Relaxed point defects in Y4Al2O9 (P21/c)

Each is one defect in a periodic cell, named by the atoms that it adds and removes. Nearby atoms may have rearranged, and its site needn't be the most stable one. Unless it was free, the lattice is the bulk crystal's, which may come from another functional.

Mn in place of one Al atom (Al15MnO72Y32, charge +3, atomic moments summing to 1 μB), loosely relaxed in r2SCAN:
120
Lattice="-3.8337 0 -10.5588 7.373 -10.4701 0.0005 -7.373 -10.4701 -0.0005" pbc="T T T"
O -4.596 -13.139 -10.353
O -8.846 -13.432 -10.274
O -4.44 -2.773 -10.339
O -1.323 -13.3 -10.157
Y 0.795 -11.799 -9.895
Y -2.891 -11.721 -9.687
Y -6.399 -11.597 -9.657
Y -3.032 -1.202 -9.574
O -8.409 -10.62 -9.471
O -1.001 -10.542 -9.433
O 2.56 -10.392 -9.414
O -4.664 -10.302 -9.422
O -8.415 -7.789 -9.381
Al -6.784 -7.111 -9.37
Al 0.588 -7.118 -9.355
O -1.044 -7.758 -9.348
Al -2.673 -17.608 -9.236
Al -2.667 -7.111 -9.232
O -2.808 -15.897 -8.965
O -2.784 -5.404 -8.951
O -6.647 -5.437 -8.872
O -6.654 -15.942 -8.787
Y -4.697 -14.727 -8.577
Y -4.686 -4.246 -8.498
Y -1.069 -14.593 -8.302
Y -1.075 -4.132 -8.176
O -6.446 -13.293 -8.129
O 1.045 -13.206 -8.105
O 1.112 -8.024 -7.95
O -3.283 -13.18 -7.883
O -6.272 -7.996 -7.947
O -3.071 -2.81 -7.902
O -3.066 -18.459 -7.737
O -3.088 -7.938 -7.735
Y -8.363 -9.312 -7.597
Y -0.969 -9.321 -7.546
Y 2.616 -9.474 -7.285
Y -4.71 -9.426 -7.308
O -6.587 -10.737 -7.237
O 4.575 -10.712 -7.074
O 0.746 -10.657 -6.873
O -2.772 -10.627 -6.94
O -1.045 -12.995 -6.559
Al -6.743 -12.365 -6.643
Al 0.596 -12.363 -6.622
O -4.636 -15.648 -6.479
Al -2.662 -12.307 -6.495
Al -2.626 -1.88 -6.472
O -1.071 -15.792 -6.402
O -1.07 -5.311 -6.367
O -4.657 -5.188 -6.406
O -0.983 -2.508 -6.368
Y -6.508 -6.517 -6.172
Y 0.873 -6.514 -6.23
Y -2.864 -17.069 -5.963
Y -2.895 -6.586 -5.921
O -0.76 -18.558 -5.717
O -0.778 -8.011 -5.705
O -5.016 -8.066 -5.453
O 2.381 -7.982 -5.485
O -6.06 -12.741 -5.089
O 1.076 -12.953 -5.048
O -3.031 -12.839 -4.851
O -3.127 -2.402 -4.883
Y -4.669 -14.42 -4.655
Y -0.947 -14.364 -4.638
Y -0.996 -3.955 -4.529
Y 2.642 -14.442 -4.39
O 0.893 -5.232 -4.16
Al -1.166 -19.09 -4.109
O -2.797 -18.453 -4.092
O 0.796 -15.771 -4.138
O -2.828 -15.609 -4.112
Al -1.16 -8.576 -4.11
O -2.803 -5.174 -4.134
O -2.815 -8.003 -4.038
Al -4.455 -8.601 -3.898
Al 2.92 -8.533 -3.927
O -8.393 -10.288 -3.634
O -0.987 -10.246 -3.631
O 2.774 -10.227 -3.598
O -4.58 -10.294 -3.487
Y 0.945 -11.455 -3.238
Y -6.538 -11.421 -3.234
Y -2.702 -11.476 -3.082
Y 4.493 -11.612 -3.015
O -0.824 -12.917 -2.794
O -0.761 -2.456 -2.83
O -0.669 -18.181 -2.687
O -0.623 -7.7 -2.699
O 2.426 -12.94 -2.607
O -5.187 -13.268 -2.505
O -4.843 -7.721 -2.428
O 2.59 -7.613 -2.449
Y -2.621 -16.936 -2.313
Y -2.788 -6.383 -2.25
Y 0.811 -6.25 -2.084
Y 0.885 -16.71 -2.027
O 2.807 -15.509 -1.698
O -1.014 -5.009 -1.727
O -1.002 -15.512 -1.571
Al -1.14 -13.818 -1.339
O -2.902 -13.282 -1.274
O 2.892 -5.081 -1.343
Al -1.147 -3.324 -1.34
Mn -4.454 -13.912 -1.178
Al 2.951 -13.845 -1.202
O 4.584 -13.198 -1.213
O -6.453 -10.578 -1.12
O -2.744 -10.467 -1.091
O 0.966 -10.52 -1.137
O 4.558 -10.391 -1.145
Y -0.901 -19.668 -0.862
Y -0.856 -9.167 -0.891
Y -4.644 -9.213 -0.716
Y 2.746 -9.127 -0.687
O -2.508 -7.659 -0.414
O 4.848 -7.646 -0.405
O 0.608 -18.177 -0.223
O 0.637 -7.645 -0.245

Mn in place of one Al atom (Al31MnO144Y64, charge +2, atomic moments summing to 1.9 μB), relaxed in r2SCAN:
240
Lattice="3.5393 -10.4701 -10.5583 -3.5393 -10.4701 10.5583 -11.2067 0 -10.5593" pbc="T T T"
Y -8.593 -9.453 -17.862
O -6.638 -10.684 -17.601
Al -6.475 -12.338 -17.05
O -8.817 -7.983 -16.033
O -6.912 -12.873 -15.446
Y -8.538 -14.431 -14.941
Al -4.991 -8.626 -14.655
O -6.626 -7.978 -14.635
Al -8.278 -8.547 -14.478
O -4.857 -10.288 -14.166
O -1.048 -10.288 -14.242
O -8.426 -10.24 -14.163
Y -2.915 -11.472 -13.781
Y -6.688 -11.613 -13.569
O -4.583 -12.966 -13.394
O -8.771 -12.935 -13.168
O -4.495 -7.703 -13.24
O -8.625 -7.637 -12.999
Y -6.462 -6.458 -12.856
Y -10.344 -16.698 -12.6
Y -10.406 -6.27 -12.628
O -8.393 -15.504 -12.257
O -8.329 -5.053 -12.009
Al -4.982 -13.815 -11.901
Al -8.251 -13.836 -11.759
O -6.616 -13.195 -11.783
O -10.254 -10.521 -11.684
O -2.874 -10.528 -11.683
O -6.647 -10.386 -11.697
O 0.706 -10.385 -11.705
Mn -8.269 -3.405 -11.745
Y -4.713 -9.214 -11.424
Y -8.474 -9.142 -11.231
Y -1.11 -9.127 -11.204
O -6.345 -7.647 -10.961
O -10.587 -18.175 -10.765
O -10.594 -7.68 -10.785
O -3.21 -7.683 -10.768
O -4.444 -13.24 -10.35
O -8.664 -13.284 -10.15
O -1.274 -13.269 -10.157
O -8.762 -2.865 -10.239
Y -6.55 -11.802 -9.898
Y 0.794 -11.805 -9.911
Y -10.298 -11.729 -9.67
Y -2.932 -11.737 -9.658
Y -10.391 -1.195 -9.616
Al -6.783 -17.576 -9.359
O -8.369 -10.536 -9.43
O -0.999 -10.539 -9.415
O -4.778 -10.403 -9.426
O 2.566 -10.379 -9.421
O -8.416 -7.734 -9.358
Al -6.78 -7.1 -9.359
O -8.416 -18.235 -9.344
O -1.048 -7.728 -9.321
Al -10.048 -17.595 -9.217
Al -10.049 -7.11 -9.23
Al -2.684 -7.109 -9.21
O -10.172 -5.402 -8.972
O -10.177 -15.891 -8.944
O -2.808 -15.871 -8.932
O -6.642 -5.433 -8.856
O -2.816 -5.402 -8.943
O -6.65 -15.912 -8.84
Y -4.687 -14.698 -8.511
Y -4.688 -4.238 -8.503
Y -8.453 -14.554 -8.288
Y -1.075 -14.548 -8.292
Y -8.45 -4.128 -8.231
O -6.36 -13.207 -8.104
O 1.048 -13.183 -8.108
O -6.406 -2.786 -8.14
O -6.259 -18.473 -7.95
O -10.562 -13.223 -7.878
O -3.171 -13.222 -7.889
O -6.267 -7.996 -7.946
O 1.118 -7.977 -7.943
O -10.487 -2.773 -7.921
O -10.443 -18.443 -7.721
O -10.449 -7.954 -7.737
O -3.088 -7.96 -7.722
Y -8.351 -19.79 -7.573
Y -8.344 -9.31 -7.555
Y -0.988 -9.32 -7.543
Y -12.111 -9.454 -7.341
Y -4.745 -9.469 -7.317
O -2.79 -10.656 -6.976
O -10.157 -10.644 -6.974
O -6.622 -10.647 -6.887
O 0.753 -10.631 -6.872
Al -6.757 -12.351 -6.617
Al 0.628 -12.34 -6.62
Al -6.747 -1.905 -6.645
O -8.395 -12.972 -6.495
O -1.008 -12.961 -6.511
Al -10.019 -12.311 -6.487
Al -2.645 -12.324 -6.482
O -8.379 -2.507 -6.474
O -8.443 -15.777 -6.395
O -1.046 -15.773 -6.42
O -12.016 -15.641 -6.445
O -4.652 -15.636 -6.402
O -8.438 -5.315 -6.416
O -1.055 -5.301 -6.405
O -12.014 -5.17 -6.412
O -4.649 -5.162 -6.415
Y -6.494 -16.965 -6.187
Y -6.491 -6.503 -6.17
Y 0.862 -6.505 -6.188
Y -10.239 -17.052 -5.947
Y -2.866 -17.014 -5.936
Y -10.264 -6.582 -5.926
Y -2.881 -6.565 -5.934
O -8.127 -18.541 -5.704
O -8.147 -8.032 -5.689
O -0.769 -8.038 -5.684
O -5 -18.479 -5.482
O -12.358 -8.028 -5.476
O -4.987 -8.002 -5.481
O -6.243 -12.934 -5.055
O 1.16 -12.922 -5.069
O -6.176 -2.418 -5.092
O -3.067 -12.881 -4.88
O -10.447 -12.84 -4.866
O -3.037 -2.423 -4.874
Y -12.06 -14.433 -4.587
Y -8.309 -14.368 -4.619
Y -0.939 -14.36 -4.629
Y -8.33 -3.909 -4.6
Y -0.964 -3.899 -4.611
Y -4.697 -14.433 -4.394
Y -4.699 -3.954 -4.398
O -6.547 -5.281 -4.157
O -2.818 -18.428 -4.06
O -6.557 -15.76 -4.145
O 0.826 -15.764 -4.146
O -10.183 -15.609 -4.108
O -2.761 -15.616 -4.136
Al -8.539 -8.583 -4.084
Al -1.188 -8.615 -4.09
O 0.874 -5.263 -4.141
O -10.143 -5.163 -4.139
O -2.77 -5.152 -4.139
O -10.188 -7.989 -4.038
O -2.815 -7.962 -4.049
Al -4.45 -19.052 -3.935
Al -11.828 -8.59 -3.919
Al -4.451 -8.58 -3.93
O -4.581 -10.286 -3.663
O -11.958 -10.296 -3.58
O -8.388 -10.257 -3.599
O -1.041 -10.276 -3.586
Y -6.43 -11.463 -3.229
Y 0.915 -11.464 -3.235
Y -10.134 -11.527 -3.052
Y -2.84 -11.617 -3.014
Y -2.871 -1.143 -3.016
O -0.75 -12.962 -2.838
O -8.179 -12.931 -2.807
O -0.732 -2.477 -2.833
O -0.659 -18.178 -2.665
O -8.014 -7.701 -2.673
O -0.645 -7.717 -2.687
O -12.382 -13.069 -2.552
O -4.954 -12.955 -2.604
O -4.931 -2.474 -2.615
O -4.846 -18.205 -2.445
O -12.226 -7.732 -2.437
O -4.844 -7.722 -2.444
Y -2.738 -16.843 -2.267
Y -10.126 -6.376 -2.258
Y -2.772 -6.375 -2.266
Y -6.476 -16.707 -2.043
Y -6.508 -6.217 -2.044
O -4.551 -15.514 -1.688
O -4.557 -5.036 -1.694
O -8.364 -15.513 -1.607
O -1.009 -15.522 -1.597
O -8.39 -5.048 -1.625
O -1.007 -5.036 -1.647
Al -1.144 -13.815 -1.352
Al -8.5 -13.821 -1.333
Al -1.14 -3.333 -1.347
Al -4.411 -13.845 -1.199
O -10.213 -13.236 -1.217
O -2.781 -13.2 -1.224
Al -4.411 -3.369 -1.203
O -2.776 -2.728 -1.236
O -13.817 -10.55 -1.135
O -6.404 -10.523 -1.13
O -10.153 -10.433 -1.114
O -2.824 -10.389 -1.14
Y -0.914 -19.649 -0.889
Y -8.232 -9.169 -0.898
Y -0.898 -9.208 -0.886
Y -12.023 -9.161 -0.682
Y -4.63 -9.122 -0.653
O -2.542 -18.115 -0.398
O -9.909 -7.666 -0.406
O -2.53 -7.644 -0.407
O -6.744 -7.672 -0.206
O -8.055 -13.171 0.208
O -0.605 -13.232 0.198
O -0.602 -2.756 0.205
O -4.84 -13.287 0.402
Y -2.706 -11.795 0.656
Y -9.984 -11.662 0.799
Y -6.431 -11.718 0.892
O -11.934 -10.584 1.109
O -4.524 -10.538 1.14
O -0.943 -10.399 1.122
O -8.254 -10.347 1.138
Al -2.955 -17.556 1.205
O -4.575 -7.724 1.226
Al -2.942 -7.077 1.198
Al -6.209 -7.102 1.349
O -2.811 -15.89 1.706
O -2.797 -5.405 1.676
Y -0.849 -14.697 1.991
Y -0.849 -4.232 2.044
Y -4.614 -14.55 2.273
O -2.507 -13.2 2.452
O -2.415 -7.97 2.609
O -6.72 -13.209 2.667
O -6.607 -7.956 2.839
Y -4.504 -9.302 3.014
Y -8.25 -9.441 3.261
O -10.132 -10.708 3.458
O -6.309 -10.652 3.589
O -2.777 -10.63 3.66
Al -2.911 -12.331 3.931
O -4.538 -12.968 4.062
Al -6.175 -12.322 4.079
Y -2.658 -6.497 4.396
O -4.3 -8.034 4.876
O -2.354 -12.862 5.502
Al -4.723 -8.587 6.475
O -4.574 -10.262 6.956
Y -2.698 -11.409 7.313
